Relaxed point defects in Ge4SiSe6 (Cc)

Each is one defect in a periodic cell, named by the atoms that it adds and removes. Nearby atoms may have rearranged, and its site needn't be the most stable one. Unless it was free, the lattice is the bulk crystal's, which may come from another functional.

Co in place of one Si atom (CoGe24Se36Si5, charge -3), relaxed in r2SCAN+rVV10:
66
Lattice="7.4447 0 -10.7967 8.1086 10.3491 -0.0477 8.1086 -10.3491 -0.0477" pbc="T T T"
Se 12.579 -3.431 -10.637
Se 9.183 -2.037 -10.56
Se 12.472 0.209 -10.476
Se 16.787 1.484 -10.518
Se 20.264 3.542 -10.518
Se 20.38 -3.268 -10.33
Se 20.203 0.087 -10.096
Si 18.867 -4.943 -10.041
Si 11.364 -1.7 -9.926
Si 18.897 1.864 -9.677
Ge 11.184 -4.874 -9.015
Se 8.986 1.397 -8.979
Ge 11.421 2.153 -9.028
Se 17.009 -1.799 -8.723
Se 15.772 4.658 -8.588
Ge 19.505 -1.671 -8.447
Se 10.602 5.016 -7.795
Ge 16.376 -4.215 -7.71
Se 11.246 -1.659 -7.644
Ge 15.951 2.363 -7.507
Se 18.547 2.379 -7.532
Ge 8.834 -0.606 -7.395
Ge 13.518 -7.448 -7.206
Ge 13.653 -0.722 -7.244
Ge 14.394 6.472 -7.214
Se 12.972 -4.939 -7.11
Se 12.945 1.559 -6.679
Se 6.166 -0.438 -6.417
Se 7.736 3.18 -6.266
Ge 11.916 10.276 -5.646
Se 8.175 -3.713 -5.484
Se 13.106 5.112 -5.5
Ge 11.609 -3.67 -5.297
Se 16.493 -0.219 -5.338
Se 8.72 6.513 -5.213
Se 9.361 0.384 -5.13
Ge 11.096 2.386 -5.148
Se 16.414 3.133 -5.079
Se 13.326 -1.756 -4.929
Se 12.908 -8.085 -4.802
Co 7.109 1.293 -4.809
Si 15.61 -2.112 -4.496
Si 15.116 4.977 -4.506
Ge 6.815 -1.084 -3.929
Ge 7.058 3.554 -3.933
Ge 15.58 1.305 -3.504
Se 4.234 -1.259 -3.361
Se 12.369 -4.52 -3.031
Se 12.361 1.761 -3.014
Se 7.095 1.083 -2.42
Ge 9.767 0.956 -2.275
Ge 10.306 -6.039 -2.22
Se 6.916 -5.575 -2.244
Se 15.637 -2.388 -2.245
Ge 4.398 0.945 -2.172
Ge 12.342 4.198 -2.213
Ge 9.902 7.04 -2.176
Se 9.692 -9.043 -2.086
Se 10.06 -1.6 -2.026
Ge 12.553 -2.203 -1.94
Se 9.489 4.618 -1.598
Se 4.076 3.67 -0.481
Se 9.337 -4.734 -0.173
Ge 8.495 -2.268 -0.194
Ge 0.424 0.195 -0.155
Ge 7.783 3.585 -0.082

Co in place of one Si atom (CoGe24Se36Si5, charge -2, atomic moments summing to 2.7 μB), relaxed in r2SCAN+rVV10:
66
Lattice="7.4447 0 -10.7967 8.1086 10.3491 -0.0477 8.1086 -10.3491 -0.0477" pbc="T T T"
Se 17.011 -5.239 -10.725
Se 20.419 0.243 -10.66
Se 12.259 -3.247 -10.612
Se 8.824 -1.853 -10.578
Se 12.147 0.268 -10.556
Se 17.027 1.529 -10.552
Se 12.201 3.614 -10.637
Se 20.279 3.829 -10.576
Se 20.416 -3.17 -10.47
Si 10.99 -1.565 -9.87
Si 19.193 1.944 -9.879
Si 11.039 5.362 -9.833
Ge 11.19 -4.764 -8.87
Ge 19.49 -1.329 -8.879
Ge 11.354 2.019 -8.833
Se 8.301 1.365 -8.682
Se 16.375 -2.187 -8.646
Se 15.911 4.523 -8.626
Ge 16.296 -4.55 -7.722
Ge 13.534 -1.037 -7.671
Ge 16.077 2.19 -7.652
Se 10.885 -1.393 -7.634
Ge 8.084 -0.907 -7.606
Se 19.091 2.238 -7.649
Se 10.771 5.455 -7.622
Ge 13.454 -7.432 -7.407
Se 13.583 1.519 -7.372
Ge 14.021 6.274 -7.299
Se 13.445 9.096 -7.258
Se 13.115 -4.861 -7.096
Se 7.796 -3.678 -5.56
Ge 3.841 -0.01 -5.521
Ge 11.652 -3.74 -5.253
Se 16.634 -0.221 -5.289
Ge 11.637 2.593 -5.347
Se 12.992 4.867 -5.313
Se 16.568 -3.744 -5.218
Se 8.521 -0.289 -5.198
Se 16.57 3.144 -5.192
Se 8.968 3.35 -5.21
Se 13.188 -1.541 -5.127
Se 5.165 2.168 -4.978
Si 15.377 -1.917 -4.529
Co 7.46 1.683 -4.474
Si 15.161 4.832 -4.545
Ge 7.72 4.717 -3.584
Ge 15.778 1.367 -3.521
Se 4.527 -1.179 -3.361
Ge 7.217 -1.471 -3.348
Se 12.489 -4.665 -3.107
Se 12.376 2.229 -3.017
Ge 9.776 -6.108 -2.367
Se 7.21 -5.545 -2.257
Se 15.41 -2.155 -2.285
Ge 4.504 1.08 -2.254
Ge 9.884 0.542 -2.157
Se 7.348 0.928 -2.177
Ge 12.265 4.572 -2.207
Ge 9.792 7.622 -2.218
Ge 12.437 -2.377 -2.097
Se 9.816 -8.766 -1.951
Se 9.867 -2.001 -1.807
Se 9.605 5.048 -1.725
Ge 8.232 -9.86 -0.119
Ge 8.215 -2.994 -0.091
Ge 7.97 3.614 -0.109

Co in place of one Si atom (CoGe24Se36Si5, atomic moments summing to 0.7 μB), loosely relaxed in r2SCAN+rVV10:
66
Lattice="7.4447 0 -10.7967 8.1086 10.3491 -0.0477 8.1086 -10.3491 -0.0477" pbc="T T T"
Se 12.051 0.069 -10.796
Se 20.17 -3.29 -10.718
Ge 15.238 -2.88 -10.708
Ge 15.614 -9.478 -10.621
Se 20.391 0.097 -10.619
Se 20.04 3.693 -10.622
Se 16.562 8.723 -10.508
Se 16.604 -5.099 -10.424
Se 16.866 1.428 -10.406
Ge 15.056 3.428 -10.097
Si 18.886 -5.043 -9.981
Si 10.705 -1.602 -10.011
Si 19.12 1.755 -9.815
Ge 11.51 1.956 -9.128
Ge 19.53 -1.571 -8.897
Ge 11.127 -4.961 -8.817
Se 8.97 1.79 -8.757
Se 16.552 4.765 -8.518
Se 16.061 -2.143 -8.424
Ge 13.805 -0.807 -8.078
Se 14.123 1.979 -7.986
Se 10.87 -1.536 -7.787
Se 10.942 5.299 -7.695
Ge 13.49 5.714 -7.726
Ge 13.825 -7.925 -7.621
Se 13.619 8.308 -7.585
Se 19.336 1.892 -7.549
Ge 16.13 -4.555 -7.433
Ge 8.637 -0.389 -7.358
Ge 16.577 2.592 -7.324
Se 13.606 -5.339 -7.126
Ge 12.004 -3.854 -5.633
Se 13.466 -1.53 -5.576
Ge 12.527 9.502 -5.59
Se 6.01 1.126 -5.39
Se 13.27 5.172 -5.305
Se 9.821 0.131 -5.219
Ge 11.043 2.35 -5.237
Se 16.787 -3.627 -5.096
Se 16.852 0.029 -5.126
Se 8.422 -3.099 -5.037
Se 8.721 -6.733 -4.923
Se 8.641 3.134 -4.929
Si 15.538 -1.738 -4.627
Si 7.219 -4.966 -4.407
Co 8.035 0.996 -3.953
Ge 15.579 1.705 -3.667
Ge 7.666 -1.264 -3.547
Ge 7.517 4.851 -3.492
Se 12.387 -4.618 -3.339
Se 5.29 -1.745 -3.251
Se 11.624 1.892 -2.786
Ge 4.562 0.695 -2.604
Ge 12.366 -2.389 -2.376
Se 15.156 -1.904 -2.384
Se 6.942 -5.323 -2.192
Ge 11.65 4.389 -2.159
Ge 9.412 -5.913 -2.058
Ge 9.399 0.869 -2.092
Se 6.722 1.809 -2.115
Ge 9.509 7.639 -2.036
Se 9.312 -8.522 -1.827
Se 9.349 -1.665 -1.641
Se 9.184 5.112 -1.548
Se 4.228 3.547 -0.225
Se 4.201 -3.465 -0.032

N in place of one Se atom (Ge24NSe35Si6, charge +1), loosely relaxed in r2SCAN+rVV10:
66
Lattice="7.4447 0 -10.7967 8.1086 10.3491 -0.0477 8.1086 -10.3491 -0.0477" pbc="T T T"
N 11.225 0.153 -10.703
Se 12.353 -3.021 -10.588
Se 20.4 -3.152 -10.533
Se 20.157 0.33 -10.494
Se 20.271 3.82 -10.377
Se 16.881 8.192 -10.435
Se 16.841 1.816 -10.299
Si 19.015 -4.97 -10.114
Si 10.933 -1.383 -10.017
Si 19.047 2.062 -9.601
Ge 10.878 1.451 -9.24
Ge 11.266 -4.564 -8.883
Ge 19.442 -1.45 -8.811
Se 8.166 1.26 -8.84
Se 16.495 -2.03 -8.703
Se 15.91 4.924 -8.463
Ge 13.67 -0.944 -7.884
Se 10.773 5.265 -7.851
Ge 16.349 -4.433 -7.846
Se 11 -0.976 -7.755
Ge 8.152 -0.946 -7.606
Ge 16.118 2.594 -7.471
Ge 13.471 -7.454 -7.399
Se 13.693 1.618 -7.41
Se 19.072 2.296 -7.364
Se 13.635 8.995 -7.415
Ge 13.818 6.246 -7.237
Se 13.198 -4.88 -7.082
Ge 4.033 -0.278 -5.498
Se 16.867 -3.716 -5.361
Ge 11.682 -3.642 -5.428
Se 13.395 -1.649 -5.389
Se 16.744 -0.168 -5.35
Se 7.507 -3.621 -5.307
Ge 12.326 1.916 -5.334
Se 8.813 3.196 -5.222
Se 12.754 4.456 -5.211
Se 8.401 -0.359 -5.081
Se 5.251 2.019 -4.913
Se 16.553 3.441 -4.903
Si 15.552 -1.985 -4.633
Si 7.466 1.599 -4.41
Si 14.804 4.87 -4.316
Ge 15.996 1.396 -3.705
Ge 7.798 4.887 -3.641
Se 4.61 -1.446 -3.356
Ge 7.11 -1.84 -3.331
Se 12.528 -4.352 -3.162
Se 13.71 1.348 -3.208
Se 15.478 -2.265 -2.406
Ge 10.897 -6.122 -2.315
Ge 12.473 3.788 -2.214
Se 6.456 -5.189 -2.076
Se 7.405 1.32 -2.148
Ge 9.874 7.61 -2.1
Ge 12.477 -2.022 -2.021
Ge 9.934 0.99 -1.931
Se 9.967 -1.531 -1.776
Se 9.741 5.052 -1.819
Se 9.266 -8.959 -1.728
Ge 4.029 0.768 -1.669
Se 9.532 -4.96 -0.364
Se 4.413 3.61 -0.384
Ge 8.278 -2.656 -0.225
Ge 15.996 -0.012 -0.12
Ge 8.007 4.01 -0.046

N in place of one Se atom (Ge24NSe35Si6, charge -1), loosely relaxed in r2SCAN+rVV10:
66
Lattice="7.4447 0 -10.7967 8.1086 10.3491 -0.0477 8.1086 -10.3491 -0.0477" pbc="T T T"
Se 12.352 -2.991 -10.698
Se 20.338 0.213 -10.736
Se 20.29 -3.194 -10.581
N 11.548 0.304 -10.582
Se 17.034 1.648 -10.594
Se 20.348 3.846 -10.558
Se 16.968 -5.386 -10.542
Se 8.895 -1.85 -10.55
Si 11.082 -1.238 -10.009
Si 19.216 1.972 -9.89
Si 11.068 5.248 -9.89
Ge 11.224 1.727 -9.26
Ge 11.365 -4.551 -8.947
Ge 19.432 -1.334 -8.916
Se 16.335 -2.238 -8.632
Se 8.085 1.256 -8.58
Se 16.252 4.632 -8.594
Se 11.003 -1.223 -7.735
Ge 16.135 2.319 -7.661
Ge 16.176 -4.507 -7.647
Ge 8.059 -1.023 -7.614
Ge 13.563 -0.741 -7.638
Se 19.17 2.017 -7.635
Se 11.015 5.454 -7.644
Ge 13.548 6.187 -7.567
Ge 13.549 -7.651 -7.41
Se 13.491 1.821 -7.354
Se 13.376 -4.942 -7.244
Se 13.395 8.79 -7.161
Ge 11.816 -3.782 -5.482
Ge 11.868 2.95 -5.541
Se 8.402 -3.61 -5.312
Se 16.599 -0.187 -5.299
Ge 11.826 9.918 -5.265
Se 16.591 -3.728 -5.17
Se 13.215 -1.533 -5.207
Se 16.633 3.152 -5.21
Se 8.441 3.275 -5.161
Se 13.226 5.196 -5.213
Se 8.485 -0.27 -5.121
Se 5.08 1.845 -4.936
Si 7.317 -5.379 -4.479
Si 15.384 -1.89 -4.504
Si 7.284 1.531 -4.346
Ge 15.662 1.426 -3.56
Ge 7.537 -2.029 -3.487
Ge 7.592 4.918 -3.407
Se 12.513 -4.684 -3.291
Se 12.47 2.223 -3.223
Se 4.33 -1.377 -3.024
Ge 12.427 -2.42 -2.251
Se 15.298 -2.123 -2.271
Ge 12.438 4.521 -2.271
Ge 9.845 -6.214 -2.162
Se 7.293 -5.59 -2.236
Ge 9.84 0.662 -2.176
Ge 9.825 7.722 -2.242
Se 7.294 1.174 -2.118
Se 9.677 -1.966 -1.856
Se 9.639 -8.807 -1.844
Se 9.765 5.079 -1.823
Ge 4.238 0.869 -1.63
Ge 8.092 -10.013 -0.072
Se 4.726 3.559 -0.081
Ge 8.166 3.858 -0.067
Ge 8.153 -3.136 -0.049

N in place of one Se atom (Ge24NSe35Si6, atomic moments summing to 0.7 μB), loosely relaxed in r2SCAN+rVV10:
66
Lattice="7.4447 0 -10.7967 8.1086 10.3491 -0.0477 8.1086 -10.3491 -0.0477" pbc="T T T"
Ge 15.419 -9.89 -10.7
Se 12.097 -3.362 -10.659
Ge 15.409 -3.069 -10.738
Se 20.145 -3.186 -10.649
Se 12.147 3.569 -10.631
Se 19.992 3.599 -10.608
Ge 15.356 4.377 -10.624
Se 12.441 0.194 -10.485
Se 16.866 -5.331 -10.412
Se 8.846 -1.718 -10.408
Se 16.291 1.952 -10.432
Si 18.601 1.889 -9.948
Si 11.092 -1.542 -9.832
Si 10.973 5.303 -9.831
Ge 19.153 -1.442 -8.956
Ge 11.321 1.912 -8.9
Ge 11.294 -4.93 -8.819
Se 16.483 -2.031 -8.679
Se 8.082 1.395 -8.432
Se 16.267 4.946 -8.366
Ge 13.472 -7.939 -7.855
Ge 13.605 -0.691 -7.668
Se 18.819 1.892 -7.705
Ge 13.659 6.125 -7.701
Ge 16.432 -4.379 -7.603
Se 11.082 -1.313 -7.587
Se 10.962 5.578 -7.585
Se 13.571 -5.357 -7.494
Ge 8.169 -0.967 -7.507
Ge 16.147 2.536 -7.497
Se 13.722 8.718 -7.35
Se 13.385 1.873 -7.222
Ge 12.074 -4.072 -5.67
Ge 11.85 3.121 -5.452
Ge 12.219 9.644 -5.461
Se 13.406 -1.785 -5.299
Se 5.181 1.687 -5.283
Se 13.429 5.306 -5.26
Se 16.727 -0.112 -5.176
Se 8.751 -3.648 -5.14
Se 8.667 -0.164 -5.057
Se 8.495 3.338 -5.088
Se 16.808 3.204 -5.011
Se 8.753 6.692 -5.017
Si 15.551 -1.875 -4.489
Si 7.447 -5.327 -4.383
Si 7.308 1.577 -4.36
Ge 7.684 -1.992 -3.62
Ge 15.666 1.458 -3.464
Se 12.562 -4.881 -3.365
Ge 7.624 5.014 -3.421
Se 5.094 -1.446 -3.21
Se 12.296 2.25 -3.222
N 7.12 1.328 -2.675
Ge 12.525 -2.625 -2.441
Ge 5.211 1.037 -2.323
Ge 12.324 4.5 -2.253
Se 15.294 -2.094 -2.243
Se 7.196 -5.535 -2.148
Ge 8.979 1.059 -2.104
Ge 9.787 7.725 -2.061
Ge 9.699 -6.282 -2.003
Se 9.502 -8.809 -1.653
Se 9.219 -1.626 -1.677
Se 9.671 5.207 -1.676
Se 11.991 0.078 -0.144

Hg in place of one Si atom (Ge24HgSe36Si5, charge -2), relaxed in r2SCAN+rVV10:
66
Lattice="7.4447 0 -10.7967 8.1086 10.3491 -0.0477 8.1086 -10.3491 -0.0477" pbc="T T T"
Ge 15.671 -9.914 -10.84
Se 17.076 -5.298 -10.651
Se 20.465 0.21 -10.678
Se 17.083 1.609 -10.677
Se 12.306 3.62 -10.679
Se 12.295 -3.285 -10.618
Se 20.418 -3.11 -10.563
Se 8.857 -1.883 -10.6
Se 20.407 3.773 -10.553
Se 12.139 0.259 -10.412
Si 11.004 -1.617 -9.851
Si 19.223 1.924 -9.949
Si 11.142 5.375 -9.908
Ge 11.332 -4.825 -8.855
Ge 19.47 -1.303 -8.912
Ge 11.333 2.133 -8.827
Se 16.237 -2.174 -8.668
Se 16.013 4.57 -8.682
Se 8.315 1.228 -8.582
Ge 16.195 -4.482 -7.652
Ge 13.487 -0.902 -7.678
Se 19.021 2.07 -7.718
Ge 16.029 2.288 -7.723
Se 11.019 5.575 -7.671
Se 10.9 -1.584 -7.608
Ge 8.136 -1.053 -7.526
Ge 13.559 6.314 -7.428
Ge 13.368 -7.724 -7.28
Se 13.428 1.685 -7.253
Se 13.378 8.946 -7.165
Se 13.374 -5.06 -7.14
Se 8.305 -3.676 -5.404
Ge 11.68 2.997 -5.412
Se 8.81 3.45 -5.416
Ge 11.674 10.028 -5.378
Ge 11.819 -3.925 -5.332
Se 16.726 -3.566 -5.271
Se 16.493 -0.066 -5.284
Se 13.214 -1.671 -5.205
Se 8.74 -0.334 -5.17
Se 16.44 3.155 -5.228
Se 13.076 5.314 -5.09
Se 12.645 -8.268 -4.912
Si 15.399 -1.857 -4.525
Hg 7.109 1.695 -4.456
Si 15.288 4.992 -4.509
Ge 7.828 4.88 -3.678
Ge 7.634 -1.959 -3.631
Ge 15.636 1.476 -3.463
Se 4.391 -1.272 -3.16
Se 12.572 -4.697 -3.102
Se 12.291 2.256 -3.134
Ge 9.828 -6.156 -2.303
Se 15.361 -2.118 -2.296
Ge 9.644 0.622 -2.276
Ge 9.827 7.718 -2.29
Se 7.264 -5.576 -2.223
Ge 12.446 -2.375 -2.208
Ge 12.381 4.561 -2.2
Ge 4.488 0.981 -2.149
Se 9.735 -8.745 -1.904
Se 9.751 -2.008 -1.877
Se 7.199 1.07 -1.862
Se 9.768 5.114 -1.86
Ge 8.099 3.719 -0.216
Ge 8.172 -3.099 -0.113

Hg in place of one Si atom (Ge24HgSe36Si5), loosely relaxed in r2SCAN+rVV10:
66
Lattice="7.4447 0 -10.7967 8.1086 10.3491 -0.0477 8.1086 -10.3491 -0.0477" pbc="T T T"
Se 17.126 -5.297 -10.654
Se 12.22 -3.27 -10.745
Se 20.522 -3.109 -10.584
Se 8.859 -1.817 -10.588
Se 20.388 0.237 -10.613
Se 16.971 1.592 -10.644
Se 12.365 3.631 -10.625
Se 20.322 3.745 -10.504
Se 12.145 0.352 -10.369
Si 11.033 -1.567 -9.89
Si 19.095 1.915 -9.889
Si 11.198 5.405 -9.932
Ge 11.297 -4.742 -8.871
Ge 19.46 -1.4 -8.93
Ge 11.064 2.228 -8.902
Se 16.139 4.746 -8.743
Se 16.075 -2.207 -8.611
Se 8.135 1.181 -8.533
Ge 16.075 2.514 -7.762
Ge 16.294 -4.481 -7.677
Se 18.793 2.102 -7.661
Se 11.017 5.671 -7.701
Se 11.006 -1.648 -7.639
Ge 8.069 -1.11 -7.552
Ge 13.438 -0.776 -7.508
Ge 13.23 -7.665 -7.437
Ge 13.562 6.32 -7.4
Se 13.361 -5.099 -7.187
Se 13.371 8.93 -7.132
Se 12.925 1.942 -6.979
Se 9.459 3.254 -5.453
Se 8.188 -3.687 -5.381
Se 16.476 -0.121 -5.394
Ge 11.841 -4.037 -5.311
Se 16.847 -3.643 -5.265
Ge 11.74 10.141 -5.344
Se 13.257 -1.796 -5.204
Se 8.875 -0.411 -5.198
Se 16.414 3.154 -5.203
Ge 11.821 3.056 -5.148
Se 12.869 -8.138 -5.009
Se 13.005 5.327 -5.008
Si 15.471 -1.941 -4.567
Hg 7.162 1.419 -4.638
Si 15.253 4.956 -4.442
Ge 8.133 4.629 -3.79
Ge 7.657 -1.948 -3.575
Ge 15.687 1.368 -3.482
Se 4.439 -1.198 -3.173
Se 12.677 -4.724 -3.091
Se 12.405 2.177 -3.054
Ge 9.836 -6.182 -2.311
Se 15.431 -2.08 -2.329
Ge 9.863 7.774 -2.26
Se 7.244 -5.626 -2.166
Ge 12.476 -2.403 -2.211
Ge 9.673 0.568 -2.221
Ge 4.557 1.052 -2.118
Ge 12.429 4.54 -2.104
Se 7.248 1.155 -1.961
Se 9.758 -8.733 -1.885
Se 9.773 5.089 -1.873
Se 9.771 -2.056 -1.822
Ge 8.077 3.767 -0.223
Ge 8.163 -9.891 -0.065
Ge 8.137 -3.157 -0.109

Hg in place of one Si atom (Ge24HgSe36Si5, charge -1, atomic moments summing to 0.7 μB), relaxed in r2SCAN+rVV10:
66
Lattice="7.4447 0 -10.7967 8.1086 10.3491 -0.0477 8.1086 -10.3491 -0.0477" pbc="T T T"
Se 17.17 -5.335 -10.671
Se 17.009 1.607 -10.659
Se 12.397 3.605 -10.654
Se 12.34 -3.291 -10.624
Se 20.502 -3.115 -10.556
Se 8.911 -1.872 -10.619
Se 20.404 0.215 -10.636
Se 20.35 3.744 -10.485
Se 12.199 0.286 -10.415
Si 11.064 -1.603 -9.881
Si 19.133 1.904 -9.893
Si 11.228 5.368 -9.911
Ge 19.472 -1.368 -8.904
Ge 11.24 2.147 -8.89
Ge 11.327 -4.781 -8.833
Se 16.248 -2.189 -8.689
Se 16.002 4.627 -8.706
Se 8.22 1.196 -8.568
Ge 16.309 -4.467 -7.695
Se 18.863 2.051 -7.667
Ge 15.936 2.388 -7.719
Se 11.047 5.57 -7.676
Se 10.961 -1.571 -7.632
Ge 13.45 -0.811 -7.566
Ge 8.097 -1.081 -7.539
Ge 13.246 -7.718 -7.362
Ge 13.62 6.345 -7.318
Se 13.344 -5.094 -7.13
Se 13.187 1.789 -7.094
Se 13.396 8.952 -7.12
Se 8.221 -3.684 -5.4
Se 16.452 -0.08 -5.353
Se 9.099 3.398 -5.449
Ge 11.808 -3.975 -5.318
Se 16.792 -3.57 -5.295
Ge 11.738 3.075 -5.266
Ge 11.728 10.065 -5.349
Se 13.207 -1.714 -5.186
Se 8.797 -0.378 -5.195
Se 16.359 3.158 -5.229
Se 12.781 -8.254 -4.962
Se 13.021 5.4 -4.963
Si 15.416 -1.888 -4.553
Hg 7.225 1.679 -4.557
Si 15.243 4.992 -4.444
Ge 7.983 4.83 -3.732
Ge 7.618 -1.922 -3.609
Ge 15.636 1.424 -3.473
Se 4.455 -1.254 -3.152
Se 12.612 -4.717 -3.093
Se 12.316 2.228 -3.077
Ge 9.867 -6.199 -2.322
Se 15.392 -2.131 -2.323
Ge 9.865 7.774 -2.324
Se 7.282 -5.636 -2.176
Ge 12.462 -2.394 -2.194
Ge 9.655 0.595 -2.237
Ge 4.509 1.01 -2.139
Ge 12.422 4.555 -2.115
Se 9.749 -8.783 -1.914
Se 9.751 -2.042 -1.868
Se 7.222 1.131 -1.94
Se 9.807 5.153 -1.902
Ge 8.094 3.755 -0.25
Ge 8.207 -9.949 -0.058
Ge 8.204 -3.175 -0.117

In in place of one Si atom (Ge24InSe36Si5, charge -1), loosely relaxed in r2SCAN+rVV10:
66
Lattice="7.4447 0 -10.7967 8.1086 10.3491 -0.0477 8.1086 -10.3491 -0.0477" pbc="T T T"
Ge 15.59 -9.954 -10.797
Ge 15.56 -3.093 -10.836
Se 12.228 -3.262 -10.71
Se 20.365 0.198 -10.709
Se 12.251 3.646 -10.657
Se 16.979 -5.324 -10.563
Se 20.319 -3.127 -10.572
Se 8.84 -1.871 -10.551
Se 16.994 1.609 -10.601
Se 20.327 3.772 -10.591
Se 12.161 0.3 -10.484
Si 11.018 -1.568 -9.881
Si 19.159 1.923 -9.943
Si 11.054 5.366 -9.864
Ge 11.306 -4.785 -8.903
Ge 19.448 -1.327 -8.905
Ge 11.306 2.118 -8.854
Se 16.256 -2.166 -8.639
Se 16.173 4.658 -8.647
Se 8.193 1.178 -8.506
Se 19.032 2.089 -7.711
Ge 16.11 2.374 -7.685
Ge 16.166 -4.473 -7.621
Se 10.984 -1.496 -7.638
Ge 13.52 -0.801 -7.617
Se 10.991 5.567 -7.625
Ge 13.409 -7.66 -7.458
Ge 8.115 -1.13 -7.545
Ge 13.538 6.208 -7.541
Se 13.416 1.816 -7.258
Se 13.39 -5.017 -7.219
Se 13.441 8.826 -7.198
Ge 11.83 -3.864 -5.407
Ge 11.79 3.017 -5.449
Se 8.657 3.451 -5.411
Ge 11.752 9.963 -5.441
Se 8.463 -3.689 -5.309
Se 16.535 -0.084 -5.302
Se 16.695 -3.597 -5.217
Se 13.225 -1.605 -5.178
Se 8.803 -0.395 -5.158
Se 16.571 3.155 -5.19
Se 13.201 5.286 -5.159
Se 12.892 -8.383 -5.077
Si 15.412 -1.844 -4.508
In 7.266 1.557 -4.5
Si 7.279 -5.372 -4.449
Ge 7.668 -2.02 -3.573
Ge 7.713 4.898 -3.628
Ge 15.659 1.46 -3.49
Se 12.489 -4.684 -3.162
Se 4.328 -1.223 -3.151
Se 12.391 2.22 -3.183
Se 15.357 -2.092 -2.276
Ge 9.813 -6.175 -2.198
Se 7.258 -5.593 -2.209
Ge 12.388 -2.391 -2.23
Ge 9.709 0.636 -2.174
Ge 4.338 1.051 -2.176
Ge 12.381 4.519 -2.247
Ge 9.805 7.665 -2.219
Se 7.23 1.16 -1.999
Se 9.709 5.038 -1.856
Se 9.699 -8.782 -1.827
Se 9.698 -1.987 -1.809
Ge 8.1 3.792 -0.134

In in place of one Si atom (Ge24InSe36Si5, charge +1), relaxed in r2SCAN+rVV10:
66
Lattice="7.4447 0 -10.7967 8.1086 10.3491 -0.0477 8.1086 -10.3491 -0.0477" pbc="T T T"
Ge 15.555 -9.997 -10.79
Se 17.114 -5.625 -10.571
Se 12.477 -3.124 -10.641
Se 20.338 -3.137 -10.564
Se 8.964 -1.782 -10.577
Se 12.512 -6.524 -10.547
Se 12.239 0.403 -10.536
Se 12.492 3.677 -10.504
Si 19.262 2.035 -10.146
Si 11.14 -1.491 -9.881
Si 11.132 5.318 -9.833
Ge 11.427 -4.749 -8.996
Ge 19.386 -1.213 -9.037
Ge 11.307 2.142 -8.862
Se 16.166 -2.487 -8.648
Se 16.147 4.735 -8.587
Se 8.064 1.197 -8.507
Se 18.935 2.036 -7.918
Ge 15.925 2.392 -7.851
Ge 16.115 -4.719 -7.644
Se 10.993 -1.401 -7.64
Ge 8.001 -1.11 -7.579
Se 10.977 5.607 -7.6
Ge 13.325 -7.753 -7.513
Ge 13.519 -0.737 -7.453
Ge 13.493 6.316 -7.543
Se 13.367 -5.089 -7.255
Se 13.305 8.965 -7.18
Se 13.22 1.912 -7.054
Se 16.394 -0.314 -5.585
Ge 19.637 -0.252 -5.59
Se 8.543 -3.829 -5.484
Ge 11.661 3.236 -5.454
Ge 11.898 -4.047 -5.4
Se 16.542 2.982 -5.401
Se 8.703 -0.376 -5.186
Se 13.24 5.3 -5.176
Se 12.739 -8.3 -5.124
Se 16.414 -4.031 -5.103
Se 13.156 -1.741 -5.128
Si 15.451 4.846 -4.655
Si 15.383 -2.065 -4.605
In 6.464 0.386 -4.262
Ge 15.571 1.264 -3.752
Ge 7.948 -2.342 -3.581
Se 8.268 2.974 -3.628
Se 12.802 -4.915 -3.208
Se 4.448 -1.005 -3.244
Se 12.335 2.446 -3.126
Ge 7.385 5.351 -2.759
Ge 10.069 1.311 -2.696
Se 7.393 -5.723 -2.362
Ge 9.893 -6.258 -2.288
Se 15.479 -2.04 -2.334
Ge 9.948 7.932 -2.265
Ge 12.371 -2.539 -2.214
Ge 4.085 1.342 -2.105
Se 7.06 1.631 -2.054
Ge 12.524 4.83 -2.101
Se 9.547 -8.864 -2.014
Se 9.831 -2.319 -1.865
Se 10.061 5.454 -1.678
Se 9.708 1.979 -0.233
Ge 8.317 4.197 -0.162
Ge 8.229 -3.446 -0.13
Se 12.912 0.206 -0.084
